Relaxed crystal structures

Zr5Ir3B (P63/mcm), relaxed in r2SCAN:
{"group": "P6_3/mcm", "cell": {"a": 8.093, "c": 5.619}, "sites": [["Zr", "4d", "1/3", "2/3", 0], ["Zr", "6g", 0.2408, 0, 0.25], ["B", "2b", 0, 0, 0], ["Ir", "6g", 0.5874, 0, 0.25]]}

Zr5NiBi3 (P63/mcm), relaxed in r2SCAN:
{"group": "P6_3/mcm", "cell": {"a": 8.779, "c": 5.884}, "sites": [["Zr", "4d", "1/3", "2/3", 0], ["Zr", "6g", 0.2483, 0, 0.25], ["Ni", "2b", 0, 0, 0], ["Bi", "6g", 0.6101, 0, 0.25]]}

Zr3Nb2NiBi3 (P63/mcm), relaxed in r2SCAN:
{"group": "P6_3/mcm", "cell": {"a": 8.644, "c": 5.759}, "sites": [["Nb", "4d", "1/3", "2/3", 0], ["Zr", "6g", 0.2526, 0, 0.25], ["Ni", "2b", 0, 0, 0], ["Bi", "6g", 0.6094, 0, 0.25]]}

Zr5PdBi3 (P63/mcm), relaxed in r2SCAN:
{"group": "P6_3/mcm", "cell": {"a": 8.853, "c": 5.917}, "sites": [["Zr", "4d", "1/3", "2/3", 0], ["Zr", "6g", 0.2663, 0, 0.25], ["Pd", "2b", 0, 0, 0], ["Bi", "6g", 0.6158, 0, 0.25]]}

Zr5HgBi3 (P63/mcm), relaxed in r2SCAN:
{"group": "P6_3/mcm", "cell": {"a": 8.917, "c": 6.002}, "sites": [["Zr", "4d", "1/3", "2/3", 0], ["Zr", "6g", 0.2778, 0, 0.25], ["Hg", "2b", 0, 0, 0], ["Bi", "6g", 0.6173, 0, 0.25]]}

Zr5RuSb3 (P-62m), no spin, relaxed in r2SCAN:
{"group": "P-62m", "cell": {"a": 8.718, "c": 5.834}, "sites": [["Zr", "4h", "1/3", "2/3", 0.2463], ["Zr", "3f", 0.2845, 0, 0], ["Zr", "3g", 0.7619, 0, 0.5], ["Ru", "2e", 0, 0, 0.2092], ["Sb", "3f", 0.626, 0, 0], ["Sb", "3g", 0.4037, 0, 0.5]]}
